Relaxed surfaces of Gd4As3 (I-43d)

Miller indices refer to the conventional cell with roughly a = 8.8 Å. A slab's termination, or an adsorbate's site, needn't be the most stable one. Unless it was free, the lattice is the bulk crystal's, which may come from another functional.

A (211) slab (18 As and 24 Gd atoms, net moment 186 μB), relaxed in r2SCAN+rVV10 with the first 18 atoms held:
42
Lattice="7.6043 0 0 0 12.4178 0 0 0 25.7912" pbc="T T F"
Gd 3.461 0 10.932
Gd 7.263 6.209 10.932
Gd 4.728 8.476 11.275
Gd 0.926 10.15 11.275
Gd 2.292 3.104 11.758
Gd 6.094 3.104 11.758
As 0.634 0.776 12.206
As 4.436 5.433 12.206
Gd 2.193 7.046 13.067
As 6.971 8.537 13.102
As 3.168 10.089 13.102
Gd 5.995 11.581 13.067
As 4.436 1.552 13.55
As 0.634 4.657 13.55
Gd 2.193 0 14.517
Gd 5.995 6.209 14.517
Gd 7.263 2.268 14.859
Gd 3.461 3.941 14.859
Gd 2.277 1.998 7.885
Gd 6.08 4.211 7.885
Gd 7.511 9.204 8.328
Gd 3.709 9.423 8.328
As 5.569 7.05 8.573
As 1.767 11.577 8.573
Gd 7.162 0.82 9.495
As 4.46 2.429 9.528
As 0.658 3.78 9.528
Gd 3.36 5.388 9.495
As 1.948 7.812 10
As 5.75 10.815 10
Gd 0.992 9.221 15.599
Gd 4.794 9.406 15.599
As 3.102 6.933 15.745
As 6.904 11.693 15.745
Gd 4.628 0.896 16.724
As 1.983 2.37 16.704
As 5.785 3.839 16.704
Gd 0.826 5.313 16.724
As 6.713 7.662 17.102
As 2.911 10.965 17.102
Gd 0.81 0.178 17.863
Gd 4.612 6.031 17.863

A (211) slab (36 As and 48 Gd atoms, net moment 372 μB), relaxed in r2SCAN+rVV10 with the first 32 atoms held:
84
Lattice="7.6043 0 0 0 24.8356 0 0 0 26.1341" pbc="T T F"
Gd 4.728 8.476 11.275
Gd 0.926 10.15 11.275
Gd 4.728 20.894 11.275
Gd 0.926 22.568 11.275
Gd 2.292 3.104 11.758
Gd 6.094 3.104 11.758
Gd 2.292 15.522 11.758
Gd 6.094 15.522 11.758
As 0.634 0.776 12.206
As 4.436 5.433 12.206
As 0.634 13.194 12.206
As 4.436 17.851 12.206
Gd 2.193 7.046 13.067
As 6.971 8.537 13.102
As 3.168 10.089 13.102
Gd 5.995 11.581 13.067
Gd 2.193 19.464 13.067
As 6.971 20.955 13.102
As 3.168 22.507 13.102
Gd 5.995 23.999 13.067
As 4.436 1.552 13.55
As 0.634 4.657 13.55
As 4.436 13.97 13.55
As 0.634 17.074 13.55
Gd 2.193 0 14.517
Gd 5.995 6.209 14.517
Gd 2.193 12.418 14.517
Gd 5.995 18.627 14.517
Gd 7.263 2.268 14.859
Gd 3.461 3.941 14.859
Gd 7.263 14.685 14.859
Gd 3.461 16.359 14.859
Gd 2.29 2.015 7.851
Gd 6.079 4.188 7.856
Gd 7.491 9.17 8.338
Gd 3.705 9.414 8.336
Gd 7.518 21.621 8.343
Gd 3.7 21.879 8.35
As 5.546 7.027 8.539
As 1.748 24.015 8.531
As 1.695 11.431 8.628
As 5.502 19.613 8.624
Gd 7.31 13.365 9.423
Gd 3.51 17.681 9.424
Gd 7.17 0.834 9.487
As 4.465 2.445 9.518
As 0.668 3.765 9.506
Gd 3.355 5.375 9.486
As 4.397 14.851 9.602
As 0.591 16.193 9.606
As 1.946 7.792 10.015
As 5.779 10.866 9.981
As 1.98 20.177 9.97
As 5.758 23.254 10.005
Gd 3.485 12.436 10.704
Gd 7.29 18.614 10.707
Gd 3.473 0.01 10.831
Gd 7.273 6.192 10.829
Gd 0.996 9.309 15.348
Gd 4.799 9.323 15.345
Gd 0.998 21.64 15.59
Gd 4.8 21.818 15.593
As 3.106 19.347 15.745
As 6.906 24.111 15.744
As 3.075 6.965 15.809
As 6.883 11.67 15.808
Gd 4.635 0.902 16.729
As 1.989 2.365 16.707
As 5.767 3.893 16.677
Gd 0.834 5.222 16.699
Gd 4.635 13.409 16.693
As 1.965 14.734 16.679
As 5.789 16.257 16.712
Gd 0.829 17.712 16.709
As 6.725 20.071 17.092
As 2.918 23.387 17.093
As 6.914 7.742 17.192
As 3.115 10.889 17.193
Gd 0.81 0.173 17.866
Gd 4.695 6.156 17.945
Gd 0.894 12.474 17.949
Gd 4.62 18.452 17.867
Gd 2.073 8.429 18.294
Gd 5.878 10.202 18.293

A (111) slab (30 As and 40 Gd atoms, net moment 310 μB), relaxed in r2SCAN+rVV10 with the first 28 atoms held:
70
Lattice="12.4178 0 0 6.2089 10.7541 0 0 0 29.4204" pbc="T T F"
As 11.642 4.929 12.467
As 14.746 7.617 12.467
As 10.866 8.962 12.467
Gd 3.941 1.309 12.76
Gd 9.313 2.759 12.76
Gd 5.372 6.686 12.76
Gd 0 0 12.859
As 6.985 1.344 13.735
As 3.881 4.033 13.735
As 7.761 5.377 13.735
Gd 13.255 3.102 14.027
Gd 8.476 8.479 14.027
Gd 15.522 9.928 14.027
Gd 12.418 7.169 14.126
As 2.328 0.448 15.002
As 10.866 1.792 15.002
As 5.433 8.514 15.002
Gd 10.15 4.894 15.294
Gd 15.522 6.343 15.294
Gd 11.581 10.271 15.294
Gd 6.209 3.585 15.394
As 13.194 4.929 16.27
As 10.089 7.617 16.27
As 13.97 8.962 16.27
Gd 8.476 1.309 16.562
Gd 3.104 2.759 16.562
Gd 7.046 6.686 16.562
Gd 0 0 16.661
Gd 10.422 4.97 7.926
Gd 15.32 6.54 7.926
Gd 11.511 9.997 7.926
As 13.272 4.738 8.653
As 9.885 7.645 8.653
As 14.096 9.125 8.653
Gd 8.328 1.351 8.982
Gd 3.215 2.866 8.982
Gd 7.083 6.537 8.982
As 5.406 1.265 9.931
As 8.619 4.05 9.931
As 4.601 5.44 9.931
Gd 12.418 7.169 10.183
Gd 11.621 2.965 10.288
Gd 16.457 8.582 10.288
Gd 9.175 9.961 10.288
As 10.009 0.496 11.216
As 1.634 1.838 11.216
As 6.984 8.42 11.216
Gd 6.209 3.585 11.496
Gd 14.658 4.887 11.505
Gd 9.321 6.371 11.505
Gd 13.275 10.25 11.505
As 5.549 1.338 17.521
As 8.484 4.136 17.521
As 4.594 5.28 17.521
Gd 12.418 7.169 17.875
Gd 11.396 3.106 17.985
Gd 16.448 8.317 17.985
Gd 9.409 10.086 17.985
As 10.079 0.466 18.768
As 1.573 1.793 18.768
As 6.975 8.495 18.768
Gd 6.209 3.585 19.059
Gd 14.549 4.841 19.126
Gd 9.336 6.488 19.126
Gd 13.368 10.179 19.126
As 11.707 5.008 20.048
As 14.645 7.635 20.048
As 10.901 8.865 20.048
Gd 0 0 20.118
Gd 12.418 7.169 21.483

A (100) slab (36 As and 48 Gd atoms, net moment 372 μB), relaxed in r2SCAN+rVV10 with the first 30 atoms held:
84
Lattice="8.7807 0 0 0 17.5614 0 0 0 28.5511" pbc="T T F"
As 6.586 0 12.08
As 6.586 8.781 12.08
Gd 7.177 2.787 12.586
Gd 5.994 5.994 12.586
Gd 7.177 11.568 12.586
Gd 5.994 14.774 12.586
As 4.39 3.293 13.178
As 0 5.488 13.178
As 4.39 12.073 13.178
As 0 14.269 13.178
Gd 1.603 2.787 13.77
Gd 2.787 5.994 13.77
Gd 1.603 11.568 13.77
Gd 2.787 14.774 13.77
As 2.195 0 14.276
As 2.195 8.781 14.276
Gd 4.982 0.592 14.781
Gd 8.189 8.189 14.781
Gd 4.982 9.372 14.781
Gd 8.189 16.97 14.781
As 7.683 2.195 15.373
As 5.488 6.586 15.373
As 7.683 10.976 15.373
As 5.488 15.366 15.373
Gd 4.982 3.799 15.965
Gd 8.189 4.982 15.965
Gd 4.982 12.579 15.965
Gd 8.189 13.763 15.965
As 2.195 4.39 16.471
As 2.195 13.171 16.471
As 2.192 13.172 7.915
Gd 1.7 10.454 8.302
Gd 2.69 15.887 8.302
Gd 1.624 1.647 8.378
Gd 2.767 7.135 8.377
As 4.367 0.868 8.675
As 0.024 7.913 8.673
As 4.406 9.533 8.673
As 8.765 16.81 8.675
Gd 7.079 1.644 9.409
Gd 6.095 7.136 9.408
Gd 7.091 10.386 9.437
Gd 6.076 15.956 9.436
As 6.586 13.171 10.034
As 6.586 4.391 10.075
Gd 3.853 12.587 10.235
Gd 0.536 13.754 10.238
Gd 3.871 3.767 10.289
Gd 0.522 5.012 10.287
As 1.125 2.248 11.024
As 3.263 6.532 11.023
As 1.108 10.99 11.007
As 3.284 15.352 11.008
Gd 3.792 9.362 11.55
Gd 3.795 0.592 11.563
Gd 0.595 8.187 11.561
Gd 0.597 16.98 11.551
Gd 1.62 1.599 16.986
Gd 2.794 7.184 16.996
Gd 1.598 10.376 16.996
Gd 2.768 15.963 16.986
As 4.442 1.081 17.542
As 8.762 7.7 17.537
As 4.409 9.859 17.536
As 8.728 16.481 17.541
Gd 7.22 1.668 18.271
Gd 6.01 7.111 18.322
Gd 7.161 10.45 18.321
Gd 5.951 15.894 18.27
As 6.585 4.383 18.496
As 6.585 13.178 18.498
Gd 3.817 3.889 19.143
Gd 0.571 4.902 19.102
Gd 3.819 12.662 19.1
Gd 0.573 13.669 19.141
As 1.299 2.193 19.857
As 2.956 6.576 19.876
As 1.436 10.984 19.876
As 3.088 15.368 19.858
Gd 3.765 0.587 20.181
Gd 0.623 16.973 20.181
Gd 0.5 8.29 20.252
Gd 3.892 9.272 20.251
As 6.586 8.781 20.643

A (332) slab (36 As and 48 Gd atoms, net moment 372 μB), relaxed in r2SCAN+rVV10 with the first 32 atoms held:
84
Lattice="12.4178 0 0 0 14.5611 0 0 0 27.8739" pbc="T T F"
Gd 9.313 1.554 12.118
Gd 3.104 8.835 12.118
Gd 2.268 0.127 12.37
Gd 10.15 7.407 12.37
As 10.866 4.302 12.622
As 1.552 11.583 12.622
Gd 6.209 6.135 12.696
Gd 6.209 13.416 12.696
As 2.328 2.978 12.856
As 10.089 10.259 12.856
As 11.642 0.331 13.324
Gd 5.372 2.112 13.306
As 0.776 7.612 13.324
Gd 7.046 9.393 13.306
Gd 3.104 5.525 13.99
Gd 9.313 12.806 13.99
Gd 8.476 4.098 14.242
Gd 3.941 11.378 14.242
As 7.761 0.993 14.495
As 4.657 8.273 14.495
Gd 0 2.826 14.568
Gd 0 10.106 14.568
As 8.537 6.95 14.729
As 3.881 14.23 14.729
As 5.433 4.302 15.197
Gd 11.581 6.083 15.178
As 6.985 11.583 15.197
Gd 0.837 13.364 15.178
Gd 3.104 2.216 15.862
Gd 9.313 9.496 15.862
Gd 10.15 0.788 16.114
Gd 2.268 8.069 16.114
Gd 11.561 4.471 7.965
Gd 0.856 11.752 7.965
Gd 2.881 1.007 8.499
Gd 9.537 8.287 8.499
Gd 2.015 6.756 8.728
Gd 10.403 14.037 8.728
As 1.709 3.727 8.831
As 10.709 11.007 8.831
As 9.897 2.322 9.1
As 2.52 9.603 9.1
Gd 7.102 1.308 9.627
Gd 5.316 8.589 9.627
As 11.584 6.807 9.661
As 0.834 14.088 9.661
Gd 9.171 4.901 10.304
Gd 3.246 12.182 10.304
Gd 4.033 3.507 10.534
Gd 8.384 10.787 10.534
As 4.614 0.417 10.74
Gd 12.41 2.133 10.717
As 7.804 7.697 10.74
Gd 0.008 9.413 10.717
As 3.816 6.324 10.976
As 8.602 13.605 10.976
As 6.979 3.56 11.485
Gd 0.865 5.372 11.488
As 5.439 10.841 11.485
Gd 11.553 12.653 11.488
As 1.633 4.91 16.333
As 10.785 12.191 16.333
Gd 6.208 6.833 16.4
Gd 6.21 14.114 16.4
As 10.153 3.747 16.59
As 2.264 11.027 16.59
As 0.672 0.976 17.025
As 11.746 8.256 17.025
Gd 7.217 2.883 17.227
Gd 5.201 10.163 17.227
Gd 9.292 6.369 17.72
Gd 3.126 13.65 17.72
Gd 4.045 4.798 18.032
Gd 8.372 12.079 18.032
Gd 0.102 3.453 18.104
Gd 12.315 10.734 18.104
As 4.6 1.713 18.212
As 7.818 8.993 18.212
As 8.45 0.423 18.387
As 3.968 7.703 18.387
As 6.903 5.149 18.921
As 5.515 12.43 18.921
Gd 6.213 0.301 19.886
Gd 6.205 7.582 19.886

A (321) slab (30 As and 40 Gd atoms, net moment 310 μB), relaxed in r2SCAN+rVV10 with the first 28 atoms held:
70
Lattice="7.6043 0 0 -2.5348 18.9685 0 0 0 28.3789" pbc="T T F"
Gd 4.728 6.044 12.067
Gd 3.461 15.528 12.067
As 4.436 2.879 12.406
Gd 0.926 7.688 12.383
Gd 3.461 9.979 12.475
As 1.901 17.783 12.993
As 0.634 1.863 13.58
Gd 2.193 4.3 13.557
Gd -0.342 16.076 13.649
As -0.634 5.758 13.873
As 0.634 10.5 13.873
Gd -1.51 12.871 13.873
Gd 2.292 12.871 13.873
As 3.168 7.283 14.166
Gd 5.995 8.754 14.414
Gd 4.728 18.238 14.414
Gd 3.461 0.913 14.73
Gd 5.995 3.205 14.822
As 4.436 15.073 14.753
As 4.436 11.008 15.34
As 0.634 14.057 15.927
Gd 2.193 16.494 15.904
Gd 2.193 9.302 15.995
As 3.168 3.726 16.22
Gd 1.025 6.097 16.22
Gd 4.827 6.097 16.22
As -0.634 17.952 16.22
As 5.703 0.508 16.513
Gd 6.072 2.503 8.08
Gd 4.605 17.886 8.932
As 3.346 15.299 9.016
As 4.435 0.426 9.133
As 5.531 5.181 9.148
Gd -0.067 7.311 9.312
Gd 3.654 7.546 9.345
As 0.661 1.717 9.504
Gd 3.331 3.286 9.777
Gd 2.259 12.757 9.805
As 1.764 9.633 10.006
Gd -1.653 14.478 10.036
Gd 1.034 16.724 10.039
As 1.958 5.628 10.704
Gd -0.318 3.905 11.216
As 5.739 8.579 11.238
Gd -0.447 11.035 11.214
Gd 6.118 0.689 11.544
As -1.854 17.238 11.469
Gd 2.335 0.622 11.556
As 4.425 12.558 11.578
As 0.637 14.039 11.775
Gd 0.904 1.925 16.735
Gd -0.367 11.446 16.726
As -0.696 8.375 17.045
Gd 3.427 13.092 17.062
Gd -1.623 15.374 17.132
As 6.905 4.278 17.603
Gd 4.762 2.491 18.292
As 2.925 7.205 18.293
Gd 4.611 9.697 18.32
As 3.083 15.879 18.542
As 1.976 11.147 18.562
Gd 0.956 18.114 18.702
Gd 4.895 18.257 18.693
As 5.765 12.612 18.845
Gd 1.93 4.393 18.922
Gd 0.804 14.054 19.128
As 2.099 1.534 19.339
Gd 0.807 8.774 19.297
As -0.886 16.297 19.939
Gd 4.621 14.558 20.393

A (310) slab (24 As and 32 Gd atoms, net moment 248 μB), relaxed in r2SCAN+rVV10 with the first 25 atoms held:
56
Lattice="8.7807 0 0 -4.3904 13.8835 0 0 0 26.1669" pbc="T T F"
Gd 0.592 2.028 11.535
As -2.195 7.289 11.508
As 0 10.76 11.508
Gd 3.799 6.567 11.801
Gd 1.603 13.509 11.801
Gd 3.799 3.151 11.909
As 1.098 4.859 11.855
Gd -2.787 10.093 11.909
As 6.586 2.43 12.202
Gd 0.592 7.69 12.175
As 4.39 12.842 12.202
Gd -1.603 13.135 12.923
As 3.293 9.024 13.243
Gd 7.177 4.914 13.563
As 2.195 1.735 14.285
As 4.39 5.206 14.285
Gd 0.592 10.358 14.312
Gd 8.189 1.014 14.577
Gd 5.994 7.956 14.577
As 1.098 13.189 14.632
Gd 1.603 4.539 14.686
Gd 3.799 11.481 14.686
Gd 4.982 2.137 14.952
As 0 7.289 14.979
As -2.195 10.76 14.979
As -1.143 6.372 7.909
Gd 2.696 2.087 8.198
As -0.03 2.509 8.718
Gd 5.096 7.479 8.712
As 2.123 12.743 8.905
Gd 1.406 5.261 8.999
As -3.073 10.37 9.006
Gd 6.015 1.651 9.129
Gd -0.616 12.188 9.051
As 4.264 4.398 9.245
Gd -0.475 8.729 9.2
Gd -3.923 13.21 9.345
As 2.291 7.878 9.576
Gd 7.03 4.764 10.135
As 3.261 0.681 10.513
Gd 2.813 10.441 10.555
As 7.649 3.483 15.973
Gd 2.788 7.63 15.997
Gd -1.607 13.253 16.327
As 2.122 10.19 17
Gd 4.858 4.824 17.135
Gd -0.666 9.4 17.21
Gd 1.657 2.461 17.347
As 4.43 13.62 17.274
Gd -0.614 5.881 17.423
Gd 1.636 12.945 17.365
As 5.655 7.654 17.48
As 2.115 5.268 17.58
Gd 4.917 10.495 17.594
As 4.374 1.542 17.794
Gd 7.126 2.116 18.318
